Relaxed structures from a DFT study of an O vacancy near the interface of monoclinic HfO2(001) on amorphous SiO2

They can include metastable forms and reference structures, such as a clean host or a free molecule. Learned potentials proposed many of the starting structures, and made any amorphous part.

A periodic cell (Hf100O355Si78), relaxed in HSE06:
533
Lattice="11.5873 11.5557 0 -11.3424 11.5557 0 0 0 26.6217" pbc="T T T"
O -0.964 1.834 0.109
O 0.528 4.084 0.056
O 2.88 8.649 0.096
O -3.523 8.839 0.106
O 7.941 8.838 0.108
O -8.01 11.328 0.096
O 3.46 11.329 0.105
O -0.842 13.387 0.11
O 0.651 15.639 0.057
O 3.001 20.203 0.091
O 1.182 6.74 0.215
O 1.304 18.294 0.215
O -5.185 15.712 0.315
O 6.279 15.712 0.313
O -1.83 5.3 0.526
O 0.591 9.312 0.516
O -8.56 13.858 0.516
O 2.906 13.859 0.516
O -1.707 16.855 0.528
O 0.712 20.865 0.513
O -3.885 11.819 0.621
O 7.583 11.821 0.615
Hf -5.774 11.41 0.678
Hf 5.696 11.411 0.676
O -6.009 7.024 0.757
O 5.454 7.024 0.763
Hf 3.67 18.342 0.948
Hf 3.546 6.787 0.953
Hf -1.465 9.019 0.975
Hf -1.344 20.573 0.975
Hf 0.786 2.237 1.225
Hf 0.908 13.791 1.227
Hf -3.708 4.492 1.253
Hf -3.586 16.049 1.256
Hf 9.249 12.35 1.408
Hf -2.219 12.351 1.411
Hf -6.616 14.754 1.395
Hf 4.848 14.753 1.394
Hf 0.128 5.591 1.587
Hf -9.059 10.102 1.554
Hf 2.409 10.101 1.562
Hf 0.25 17.146 1.588
Hf -4.644 7.998 1.677
Hf 6.818 8.002 1.682
O 3.616 4.908 1.764
O -10.147 11.875 1.781
O 1.322 11.875 1.786
O -3.031 14.246 1.82
O 8.436 14.246 1.817
O 3.738 16.464 1.763
O -5.612 9.737 1.888
O 5.85 9.742 1.894
O -0.836 7.357 2.008
O -0.715 18.912 2.009
O -1.338 10.695 2.401
O 10.128 10.695 2.4
O -5.873 13.009 2.365
O 5.59 13.006 2.362
O 0.908 3.78 2.546
O -3.722 6.172 2.466
O 1.029 15.336 2.546
O -3.601 17.73 2.468
O -8.182 8.36 2.567
O 3.286 8.359 2.573
O -0.642 1.749 2.741
O -2.849 8.672 2.721
O 8.615 8.673 2.722
O -0.52 13.304 2.742
O 1.674 6.273 2.826
O -7.611 10.965 2.787
O 3.848 10.96 2.811
O -5.039 15.579 2.832
O 6.425 15.577 2.829
O 1.795 17.828 2.827
O -1.141 5.119 3.23
O -7.8 14.413 3.23
O 3.664 14.412 3.228
O -1.019 16.676 3.231
O 1.244 9.739 3.272
O -3.2 12.117 3.286
O 8.264 12.116 3.28
O 1.369 21.297 3.271
O -5.579 7.586 3.489
O 5.889 7.589 3.497
Hf 2.621 4.623 3.699
Hf -1.971 6.973 3.712
Hf -6.63 9.353 3.747
Hf -11.127 11.56 3.655
Hf 0.338 11.56 3.657
Hf 7.269 13.849 3.689
Hf -4.197 13.851 3.692
Hf 2.742 16.178 3.698
Hf -1.852 18.528 3.714
Hf 4.838 9.354 3.761
Hf -7.373 12.613 4.033
Hf 4.093 12.616 4.037
Hf 1.77 7.935 4.134
Hf -2.8 10.304 4.101
Hf 8.665 10.306 4.1
Hf 1.888 19.491 4.132
Hf -0.607 3.357 4.159
Hf -5.149 5.694 4.177
Hf -0.486 14.913 4.16
Hf -5.028 17.25 4.182
O -9.407 12.349 4.412
O 2.058 12.348 4.417
O -2.609 3.038 4.513
O 4.321 5.394 4.484
O -4.811 10.033 4.46
O 6.655 10.038 4.466
O -2.488 14.598 4.512
O 4.443 16.949 4.481
O -0.238 7.562 4.57
O -0.119 19.118 4.57
O -0.921 10.559 5.048
O 10.543 10.561 5.047
O -5.481 12.877 5.037
O 5.983 12.885 5.034
O 1.306 3.642 5.104
O -3.248 5.937 5.119
O 1.426 15.199 5.102
O -3.128 17.493 5.122
O -7.825 8.257 5.159
O 3.642 8.256 5.163
O -0.311 1.472 5.338
O -0.19 13.027 5.338
O 2.067 6.08 5.417
O -2.51 8.389 5.374
O -7.086 10.725 5.35
O 4.391 10.722 5.383
O -4.738 15.339 5.39
O 6.73 15.345 5.387
O 2.189 17.637 5.416
O -2.39 19.946 5.377
O 1.365 8.977 5.92
O -3.186 11.303 5.924
O 8.28 11.313 5.919
O -7.747 13.605 5.903
O 3.716 13.611 5.901
O 1.483 20.531 5.92
O -0.968 4.386 5.958
O -5.509 6.601 6.048
O -0.846 15.944 5.958
O 5.954 6.598 6.056
Hf 1.594 1.742 6.286
Hf -2.982 4.059 6.349
Hf -0.61 8.623 6.344
Hf -5.183 10.964 6.296
Hf 6.294 10.957 6.313
Hf 1.715 13.297 6.286
Hf -2.862 15.617 6.349
Hf -0.492 20.18 6.345
Hf 3.927 6.36 6.381
Hf 4.051 17.92 6.375
Hf -8.36 9.659 6.746
Hf -1.441 11.978 6.712
Hf 10.027 11.98 6.711
Hf -6.025 14.311 6.72
Hf 5.441 14.318 6.71
Hf 0.774 5.067 6.791
Hf -3.765 7.352 6.792
Hf 3.105 9.653 6.757
Hf 0.892 16.626 6.79
Hf -3.649 18.913 6.801
O -9.33 11.448 7.042
O 2.142 11.449 7.044
O 4.367 4.535 7.145
O -4.749 9.127 7.105
O 6.719 9.133 7.112
O -2.373 13.795 7.135
O 9.09 13.795 7.141
O 4.488 16.099 7.141
O -0.148 6.859 7.24
O -0.032 18.417 7.239
O -0.59 10.281 7.644
O -0.471 21.838 7.645
O 1.647 3.353 7.714
O -5.136 12.607 7.66
O 6.321 12.613 7.656
O 1.769 14.915 7.711
O -2.896 5.657 7.77
O -7.466 7.962 7.767
O 3.989 7.956 7.77
O -2.773 17.213 7.773
O 0.1 1.289 7.949
O -6.68 10.52 7.932
O 0.224 12.847 7.947
O 2.444 5.908 8.041
O -2.11 8.192 8.034
O 4.787 10.507 8.007
O -4.321 15.181 7.995
O 7.141 15.18 7.993
O 2.568 17.477 8.041
O -1.994 19.752 8.04
O 1.99 9.3 8.502
O -2.517 11.637 8.519
O 8.933 11.633 8.509
O -7.064 13.987 8.538
O 4.397 14.001 8.523
O 2.129 20.858 8.507
O -0.314 4.705 8.617
O -0.19 16.266 8.619
O -4.801 7.034 8.679
O 6.675 7.038 8.694
Hf -5.798 8.807 8.94
Hf -10.379 11.113 8.875
Hf 1.084 11.116 8.872
Hf -3.432 13.427 8.903
Hf 8.025 13.422 8.902
Hf 3.323 4.208 8.976
Hf 5.659 8.804 8.98
Hf 3.44 15.772 8.973
Hf -1.236 6.511 9.069
Hf -1.115 18.07 9.07
Hf -6.642 12.153 9.286
Hf 4.809 12.182 9.278
Hf 0.155 2.893 9.375
Hf -4.369 5.205 9.436
Hf -2.086 9.83 9.36
Hf 9.367 9.84 9.362
Hf 0.279 14.451 9.373
Hf -4.243 16.761 9.438
Hf 2.482 7.558 9.451
Hf 2.61 19.112 9.456
O 2.825 11.826 9.649
O -4.073 9.534 9.73
O 7.355 9.569 9.738
O -8.638 11.813 9.665
O -1.832 2.432 9.869
O 0.527 7.092 9.927
O -1.707 13.992 9.871
O -6.247 16.449 9.862
O 5.215 16.449 9.862
O 0.648 18.658 9.925
O -0.206 10.13 10.202
O -0.092 21.687 10.197
O 2.018 3.183 10.306
O -4.756 12.396 10.255
O 6.68 12.373 10.259
O 2.137 14.741 10.3
O -2.507 5.372 10.395
O -7.041 7.739 10.39
O 4.426 7.763 10.381
O -2.381 16.93 10.401
O 0.464 0.99 10.546
O -6.326 10.228 10.514
O 0.586 12.547 10.545
O -4.007 14.844 10.533
O 7.453 14.833 10.527
O 2.841 5.604 10.641
O 2.956 17.159 10.637
O -1.767 7.911 10.73
O -1.655 19.468 10.732
O 4.43 13.216 11.05
O 2.132 8.814 11.097
O -2.492 10.947 11.138
O 8.97 10.961 11.122
O -7.025 13.178 11.067
O 2.231 20.388 11.109
O -0.215 3.865 11.253
O -0.093 15.423 11.253
O -4.749 6.117 11.514
Hf -9.024 12.763 11.525
Hf 2.445 12.754 11.522
O -4.627 17.668 11.523
Hf -2.251 3.62 11.585
Hf 4.715 5.903 11.64
Hf 7.058 10.442 11.617
Hf -4.401 10.452 11.604
Hf -2.127 15.178 11.586
Hf 4.833 17.477 11.628
Hf 0.131 8.248 11.709
Hf 0.234 19.8 11.712
Hf -0.705 11.526 11.832
Hf 10.751 11.53 11.829
Hf -5.212 13.748 11.795
Hf 6.244 13.749 11.794
Hf 3.924 9.435 11.851
Hf -7.612 9.462 11.898
Hf 1.553 4.591 12.031
Hf 1.672 16.145 12.027
O -8.442 11.138 12.341
O 3.052 11.107 12.261
Hf -3.048 7.027 12.383
O -3.94 8.753 12.375
O 7.536 8.751 12.393
Hf -2.929 18.576 12.392
O -6.332 15.411 12.493
O 5.135 15.417 12.495
O 1.47 6.87 12.58
O 1.584 18.422 12.572
O -0.444 9.831 12.709
O -0.333 21.388 12.705
O 2.542 2.888 12.844
O -1.701 13.194 12.803
O 9.753 13.2 12.797
O 2.658 14.446 12.838
O -4.137 12.22 12.878
O 7.317 12.227 12.881
O -7.462 7.699 12.995
O 4.036 7.676 12.971
O 5.439 10.515 13.047
O -3.725 14.617 13.039
O 7.734 14.625 13.036
O -2.118 4.94 13.083
O -6.009 10.504 13.086
O 0.839 12.195 13.142
O -1.994 16.49 13.089
O -0.975 7.063 13.17
O -10.654 12.202 13.151
O -0.858 18.616 13.176
O 3.285 5.378 13.277
O 3.406 16.936 13.273
Si -7.348 14.66 13.543
Si 4.109 14.67 13.537
O 0.469 4.771 13.649
Si 2.733 6.881 13.582
O -6.561 13.154 13.596
O 4.889 13.155 13.581
Si -3.092 13.251 13.645
Si 8.364 13.258 13.642
Si 2.837 18.429 13.588
O 0.594 16.326 13.652
Si -0.88 5.575 13.934
Si -0.757 17.127 13.938
Si -6.311 11.606 14.233
Si 5.147 11.613 14.213
O 1.609 9.827 14.266
O 1.721 21.371 14.265
O -3.382 6.926 14.364
O -3.264 18.469 14.372
Si -10.645 11.274 14.463
Si 0.833 11.28 14.464
O 3.915 11.056 15.049
O 2.334 7.418 15.056
O -0.672 11.016 15.057
O 10.781 11.008 15.057
O -7.547 11.057 15.071
O -7.451 15.061 15.058
O 4.001 15.053 15.057
O 2.426 18.956 15.063
O -3.146 13.23 15.268
O 8.311 13.233 15.265
O -5.209 11.804 15.384
O 6.248 11.803 15.367
O -1.056 5.37 15.534
Si 1.632 8.803 15.531
O -0.933 16.923 15.538
Si 1.737 20.348 15.534
O -2.483 9.097 15.562
O 8.966 9.093 15.568
O -9.838 11.952 15.716
O 1.637 11.965 15.714
Si -3.227 7.654 15.773
Si -3.111 19.201 15.779
O 0.088 8.643 15.958
Si -1.096 9.766 16.01
O 0.193 20.194 15.96
Si -0.989 21.318 16.013
Si -4.454 12.938 16.232
Si 7 12.936 16.224
Si -8.57 11.121 16.3
Si 2.906 11.131 16.291
O 6.774 7.844 16.424
O -4.684 7.858 16.418
O -5.342 14.292 16.436
O 6.11 14.288 16.429
Si -6.737 15.133 16.49
Si 4.719 15.135 16.486
O -9.007 9.592 16.675
O 2.471 9.603 16.674
O 4.772 5.153 16.778
O 4.889 16.712 16.765
O -2.43 6.876 16.981
O -2.309 18.428 16.986
Si -1.206 5.832 17.072
Si -1.083 17.386 17.075
O -1.214 10.316 17.507
O 10.24 10.316 17.508
O 3.549 11.889 17.549
O -7.809 14.518 17.517
O 3.651 14.532 17.523
O 0.158 6.548 17.567
O -6.883 7.704 17.649
O -7.939 11.874 17.566
O 0.28 18.103 17.568
O 4.577 7.702 17.658
O -4.137 12.329 17.694
O 7.317 12.325 17.683
Si -5.376 8.313 17.785
Si 6.085 8.308 17.789
Si 4.202 6.144 17.93
O -5.146 9.899 17.878
O 6.319 9.894 17.875
Si 4.326 17.702 17.921
O 2.624 5.989 18.126
O 2.748 17.552 18.127
O -1.443 4.667 18.217
O -1.317 16.22 18.219
Si -8.266 13.242 18.374
Si 3.203 13.245 18.37
O 1.504 1.71 18.702
Si -4.428 11.081 18.714
Si 7.032 11.08 18.71
O 1.63 13.25 18.696
Si 1.203 6.36 18.774
Si 1.327 17.918 18.775
Si -1.394 10.583 19.073
Si 10.066 10.586 19.074
O -4.808 7.69 19.183
O 6.655 7.689 19.188
O 5.106 17.21 19.245
O 4.978 5.656 19.258
O -2.991 10.688 19.366
O 8.47 10.696 19.367
O -0.599 11.93 19.45
O 10.867 11.931 19.446
O 1.329 7.712 19.629
O 1.447 19.271 19.628
Si -0.751 4.374 19.686
O 0.655 5.175 19.724
O -7.363 13.277 19.694
O 4.1 13.278 19.693
Si -0.624 15.928 19.688
O 0.78 16.733 19.726
Si 0.389 1.466 19.854
O -0.71 9.385 19.927
O -5.504 11.39 19.874
O 5.955 11.388 19.869
Si 0.516 13.017 19.851
O -0.594 20.944 19.928
O -0.442 2.83 19.999
Si -5.323 6.429 20.049
O -0.309 14.385 19.997
Si 6.142 6.428 20.056
O -4.086 5.448 20.32
O -3.962 17.003 20.322
Si 0.733 8.913 20.499
O -9.643 10.12 20.456
O 1.828 10.117 20.457
Si 0.85 20.471 20.498
Si -6.518 12.339 20.688
Si 4.947 12.34 20.686
O -1.673 4.859 20.926
O -1.549 16.409 20.927
O -10.153 12.55 21.203
O 1.315 12.548 21.201
O -6.007 6.822 21.474
O 5.463 6.824 21.482
O -5.51 13.272 21.521
O 5.96 13.273 21.514
Si -3.138 5.012 21.552
Si -9.262 11.231 21.585
Si 2.206 11.23 21.586
O -7.658 11.539 21.553
O 3.809 11.541 21.555
Si -3.015 16.564 21.553
O -6.116 15.754 21.992
O 5.348 15.753 21.988
O 0.558 8.473 22.052
O -3.593 15.147 22.149
O 7.871 15.15 22.149
O 0.676 20.031 22.051
Si -5.094 14.558 22.378
Si 6.371 14.558 22.374
Si 5.034 5.703 22.567
Si 5.155 17.259 22.562
O -3.17 6.193 22.683
O -3.047 17.744 22.686
O -9.743 10.601 23.021
O 1.723 10.601 23.021
O 3.543 5.829 23.109
O 3.664 17.383 23.104
Si 0.753 9.328 23.409
Si 0.874 20.883 23.409
O -5.463 5.845 23.847
O -0.683 9.809 23.948
O -5.282 14.034 23.907
O 6.181 14.03 23.902
O -5.34 17.398 23.853
O -0.561 21.366 23.949
Si -4.069 6.611 23.983
Si -3.945 18.164 23.985
O -4.345 8.173 24.249
O 7.124 8.17 24.25
O -1.2 12.25 24.336
O 10.262 12.252 24.336
O -0.224 2.98 24.422
O 1.709 4.675 24.366
O -0.099 14.533 24.424
O 1.83 16.231 24.364
O -3.177 10.41 24.494
O 8.287 10.409 24.495
Si 3.217 5.175 24.563
O 1.339 8.408 24.6
O -7.81 12.989 24.593
O 3.655 12.985 24.595
Si 3.339 16.729 24.559
O 1.458 19.96 24.598
O -0.754 5.495 24.762
Si -1.651 10.76 24.801
Si 9.813 10.761 24.802
O -0.632 17.048 24.763
Si -6.534 13.99 24.904
Si 4.93 13.987 24.901
O -7.202 15.447 24.933
O 4.262 15.444 24.927
Si 0.333 4.355 25.069
Si 0.456 15.908 25.07
Si -0.366 1.608 25.212
Si -0.242 13.161 25.214
O -3.315 6.031 25.297
Si -4.185 9.415 25.293
Si 7.281 9.412 25.294
O -3.193 17.584 25.3
O 3.447 6.218 25.714
O -5.513 10.202 25.714
O 5.952 10.198 25.715
O -10.208 12.631 25.679
O 1.258 12.627 25.684
O 3.569 17.771 25.71
Si -1.779 6.212 25.777
Si -1.656 17.765 25.778
O -1.319 7.716 26.013
Si -8.573 12.654 25.985
Si 2.894 12.652 25.989
O -1.197 19.27 26.013
Si 1.383 8.22 26.198
Si 1.503 19.773 26.195
O -1.489 10.758 26.418
O 9.976 10.759 26.419
O -6.133 13.388 26.374
O 5.333 13.388 26.372
